Relaxed structures from a DFT study of anatase TiO2 with 1 N for O and 1 F for O in 16 formula units; lowest arrangement found, stress-free

They can include metastable forms, forms that only their symmetry keeps from distorting, and reference structures, such as a clean host or a free molecule. Many lattices were held, and may come from another functional. Learned potentials proposed many of the starting structures, and made any amorphous part.

A crystal, started in the anatase structure (Ti16NO30F), loosely relaxed in PBEsol with the lattice free:
{"group": "Pmm2", "cell": {"a": 7.563, "b": 7.57, "c": 9.526}, "sites": [["F", "1d", 0.5, 0.5, 0.4717], ["N", "1d", 0.5, 0.5, 0.0378], ["O", "1a", 0, 0, 0.0421], ["O", "1a", 0, 0, 0.4581], ["O", "1b", 0, 0.5, 0.0429], ["O", "1b", 0, 0.5, 0.4629], ["O", "1c", 0.5, 0, 0.0453], ["O", "1c", 0.5, 0, 0.4601], ["O", "2e", 0.2469, 0, 0.7067], ["O", "2e", 0.2494, 0, 0.2924], ["O", "2f", 0.2499, 0.5, 0.7085], ["O", "2f", 0.2511, 0.5, 0.2983], ["O", "2g", 0, 0.2503, 0.2077], ["O", "2g", 0, 0.2518, 0.791], ["O", "2h", 0.5, 0.2473, 0.7902], ["O", "2h", 0.5, 0.2484, 0.2118], ["O", "4i", 0.2487, 0.2463, 0.9566], ["O", "4i", 0.2522, 0.2513, 0.541], ["Ti", "1a", 0, 0, 0.2514], ["Ti", "1b", 0, 0.5, 0.244], ["Ti", "1c", 0.5, 0, 0.2473], ["Ti", "1d", 0.5, 0.5, 0.2301], ["Ti", "2e", 0.2516, 0, 0.4991], ["Ti", "2f", 0.2379, 0.5, 0.5023], ["Ti", "2g", 0, 0.2471, 0.9981], ["Ti", "2h", 0.5, 0.2516, 0.0003], ["Ti", "4i", 0.2511, 0.2491, 0.7504]]}

A crystal, started in the anatase structure (Ti16NO30F), loosely relaxed in PBEsol with the lattice free:
{"group": "Pm", "cell": {"a": 7.58, "b": 7.538, "c": 9.555, "beta": 90.06}, "sites": [["F", "1b", 0.5027, 0.5, 0.7754], ["N", "1b", 0.2559, 0.5, 0.955], ["O", "1a", 0.0014, 0, 0.7932], ["O", "1a", 0.0021, 0, 0.2091], ["O", "1a", 0.2507, 0, 0.5445], ["O", "1a", 0.2513, 0, 0.959], ["O", "1a", 0.5008, 0, 0.2113], ["O", "1a", 0.5011, 0, 0.7939], ["O", "1a", 0.7514, 0, 0.9578], ["O", "1a", 0.7525, 0, 0.544], ["O", "1b", 0.0005, 0.5, 0.7874], ["O", "1b", 0.0035, 0.5, 0.2086], ["O", "1b", 0.2522, 0.5, 0.5381], ["O", "1b", 0.4999, 0.5, 0.2111], ["O", "1b", 0.7439, 0.5, 0.9483], ["O", "1b", 0.7518, 0.5, 0.5411], ["O", "2c", 0.0013, 0.2494, 0.4587], ["O", "2c", 0.2512, 0.2489, 0.2931], ["O", "2c", 0.2529, 0.2508, 0.7082], ["O", "2c", 0.5017, 0.2481, 0.4591], ["O", "2c", 0.5053, 0.2477, 0.0459], ["O", "2c", 0.7497, 0.2507, 0.7087], ["O", "2c", 0.7514, 0.2501, 0.2938], ["O", "2c", 0.9968, 0.2493, 0.0439], ["Ti", "1a", 0.0013, 0, 0.0003], ["Ti", "1a", 0.2513, 0, 0.7505], ["Ti", "1a", 0.5014, 0, 0.9997], ["Ti", "1a", 0.7515, 0, 0.7515], ["Ti", "1b", 0.0117, 0.5, 0.004], ["Ti", "1b", 0.2398, 0.5, 0.7565], ["Ti", "1b", 0.4984, 0.5, 0.0145], ["Ti", "1b", 0.764, 0.5, 0.7512], ["Ti", "2c", 0.0013, 0.2489, 0.2518], ["Ti", "2c", 0.2511, 0.2522, 0.5015], ["Ti", "2c", 0.5005, 0.2456, 0.2544], ["Ti", "2c", 0.752, 0.2503, 0.5003]]}

A crystal, started in the anatase structure (Ti16NO30F), relaxed in PBEsol with the lattice free:
{"group": "Pmm2", "cell": {"a": 7.54, "b": 7.577, "c": 9.55}, "sites": [["F", "1a", 0, 0, 0.0376], ["N", "1b", 0, 0.5, 0.041], ["O", "1a", 0, 0, 0.4597], ["O", "1b", 0, 0.5, 0.4599], ["O", "1c", 0.5, 0, 0.044], ["O", "1c", 0.5, 0, 0.46], ["O", "1d", 0.5, 0.5, 0.0421], ["O", "1d", 0.5, 0.5, 0.4573], ["O", "2e", 0.2514, 0, 0.2942], ["O", "2e", 0.2519, 0, 0.708], ["O", "2f", 0.2493, 0.5, 0.2928], ["O", "2f", 0.2505, 0.5, 0.7083], ["O", "2g", 0, 0.243, 0.2053], ["O", "2g", 0, 0.2504, 0.7904], ["O", "2h", 0.5, 0.2503, 0.208], ["O", "2h", 0.5, 0.2519, 0.7924], ["O", "4i", 0.2502, 0.2499, 0.5426], ["O", "4i", 0.2505, 0.2444, 0.9573], ["Ti", "1a", 0, 0, 0.2637], ["Ti", "1b", 0, 0.5, 0.2462], ["Ti", "1c", 0.5, 0, 0.2482], ["Ti", "1d", 0.5, 0.5, 0.2505], ["Ti", "2e", 0.2548, 0, 0.5041], ["Ti", "2f", 0.2487, 0.5, 0.5002], ["Ti", "2g", 0, 0.2657, 0.9991], ["Ti", "2h", 0.5, 0.2503, 0.0003], ["Ti", "4i", 0.2498, 0.2509, 0.7503]]}

A crystal, started in the anatase structure (Ti16NO30F), relaxed in r2SCAN+rVV10 with the lattice free:
{"group": "Pmm2", "cell": {"a": 7.55, "b": 7.584, "c": 9.53}, "sites": [["F", "1a", 0, 0, 0.0369], ["N", "1b", 0, 0.5, 0.0406], ["O", "1a", 0, 0, 0.4597], ["O", "1b", 0, 0.5, 0.4607], ["O", "1c", 0.5, 0, 0.0437], ["O", "1c", 0.5, 0, 0.4603], ["O", "1d", 0.5, 0.5, 0.0415], ["O", "1d", 0.5, 0.5, 0.4578], ["O", "2e", 0.2514, 0, 0.2935], ["O", "2e", 0.2519, 0, 0.7082], ["O", "2f", 0.2493, 0.5, 0.2926], ["O", "2f", 0.2504, 0.5, 0.7089], ["O", "2g", 0, 0.2431, 0.2059], ["O", "2g", 0, 0.2504, 0.79], ["O", "2h", 0.5, 0.2504, 0.2084], ["O", "2h", 0.5, 0.252, 0.792], ["O", "4i", 0.2503, 0.2498, 0.5422], ["O", "4i", 0.2505, 0.2434, 0.9577], ["Ti", "1a", 0, 0, 0.2633], ["Ti", "1b", 0, 0.5, 0.2465], ["Ti", "1c", 0.5, 0, 0.248], ["Ti", "1d", 0.5, 0.5, 0.2508], ["Ti", "2e", 0.2549, 0, 0.5037], ["Ti", "2f", 0.2486, 0.5, 0.5004], ["Ti", "2g", 0, 0.2658, 0.9991], ["Ti", "2h", 0.5, 0.2503, 0.0003], ["Ti", "4i", 0.2498, 0.2507, 0.7503]]}

A crystal, started in the anatase structure (Ti16NO30F), relaxed in LDA with the lattice free:
{"group": "Pmm2", "cell": {"a": 7.485, "b": 7.518, "c": 9.459}, "sites": [["F", "1a", 0, 0, 0.0384], ["N", "1b", 0, 0.5, 0.0402], ["O", "1a", 0, 0, 0.4603], ["O", "1b", 0, 0.5, 0.46], ["O", "1c", 0.5, 0, 0.0434], ["O", "1c", 0.5, 0, 0.46], ["O", "1d", 0.5, 0.5, 0.0416], ["O", "1d", 0.5, 0.5, 0.4579], ["O", "2e", 0.2512, 0, 0.2936], ["O", "2e", 0.2527, 0, 0.7084], ["O", "2f", 0.2494, 0.5, 0.2924], ["O", "2f", 0.2499, 0.5, 0.7088], ["O", "2g", 0, 0.2433, 0.2058], ["O", "2g", 0, 0.2496, 0.7899], ["O", "2h", 0.5, 0.2503, 0.2085], ["O", "2h", 0.5, 0.2529, 0.7921], ["O", "4i", 0.2501, 0.2498, 0.5421], ["O", "4i", 0.2504, 0.2432, 0.9578], ["Ti", "1a", 0, 0, 0.2632], ["Ti", "1b", 0, 0.5, 0.2462], ["Ti", "1c", 0.5, 0, 0.2485], ["Ti", "1d", 0.5, 0.5, 0.2504], ["Ti", "2e", 0.2544, 0, 0.5038], ["Ti", "2f", 0.2487, 0.5, 0.5002], ["Ti", "2g", 0, 0.265, 0.999], ["Ti", "2h", 0.5, 0.2501, 0.0003], ["Ti", "4i", 0.2499, 0.2508, 0.7503]]}
